Relaxed surfaces of ScCrC2 (Pmmn)

Miller indices refer to the conventional cell with roughly a = 3.2 Å, b = 9.2 Å, c = 5.5 Å. A slab's termination, or an adsorbate's site, needn't be the most stable one. Unless it was free, the lattice is the bulk crystal's, which may come from another functional.

A (121) slab (40 C, 20 Cr and 20 Sc atoms, net moment 24.3 μB), relaxed in r2SCAN:
80
Lattice="6.3156 0 0 3.0788 11.0561 0 0 0 26.2329" pbc="T T F"
C 5.432 9.928 7.883
C 8.55 9.929 7.909
C 5.447 3.452 7.978
Cr 4.046 4.86 8.117
Cr 6.773 4.868 8.102
C 2.336 0.227 8.287
Sc 3.895 1.934 8.303
C 5.469 0.21 8.383
Sc 0.741 1.996 8.365
C 2.263 3.892 8.423
Sc 2.289 7.698 8.421
Sc 5.415 7.721 8.433
Cr 3.843 10.126 8.903
Cr 6.989 10.002 9.049
C 2.27 5.25 9.083
C 5.416 5.572 9.302
C 7.015 8.146 9.784
C 3.868 8.459 10.03
Cr 5.31 3.656 10.285
Cr 2.492 3.611 10.407
C 3.907 2.212 10.51
Sc 2.34 0.673 10.745
C 0.744 2.548 10.732
Sc 7.04 6.147 10.722
Sc 5.495 0.708 10.771
Sc 3.874 6.225 10.768
C 3.873 9.763 10.804
C 7.013 10.173 10.989
Cr 8.419 8.767 11.093
Cr 5.599 8.673 11.249
C 7.044 3.845 11.464
C 3.889 4.2 11.694
C 5.49 6.848 12.187
C 2.341 7.198 12.394
Cr 3.791 2.38 12.613
Cr 0.946 2.286 12.78
C 2.363 0.908 12.944
C 5.513 1.248 13.108
Sc 5.506 4.821 13.088
Sc 2.349 4.905 13.145
C 8.658 8.478 13.125
Sc 3.896 10.347 13.083
Sc 7.038 10.436 13.15
C 5.492 8.818 13.289
Cr 6.909 7.44 13.453
Cr 4.064 7.346 13.62
C 5.514 2.528 13.839
C 2.365 2.878 14.045
C 3.966 5.526 14.538
C 7.127 5.881 14.769
Cr 2.256 1.053 14.984
Cr 5.752 0.959 15.14
C 3.921 10.609 15.244
C 7.061 11.019 15.429
Sc 3.981 3.501 15.465
Sc 7.131 3.579 15.511
C 7.111 7.178 15.501
Sc 8.675 9.018 15.462
Sc 5.515 9.053 15.488
C 3.948 7.515 15.723
Cr 5.363 6.115 15.826
Cr 2.545 6.07 15.948
C 3.987 1.267 16.203
C 0.84 1.58 16.449
C 2.439 4.154 16.931
C 5.585 4.476 17.15
Cr 3.944 10.78 17.184
Cr 7.091 10.656 17.33
Sc 2.44 2.005 17.8
Sc 5.566 2.028 17.811
C 5.592 5.834 17.81
C 8.702 9.516 17.85
Sc 7.114 7.73 17.868
Sc 3.96 7.792 17.93
C 5.519 9.499 17.946
Cr 3.809 4.866 18.116
Cr 7.397 4.858 18.131
C 2.408 6.274 18.255
C 5.502 10.854 18.349
C 8.7 10.853 18.324
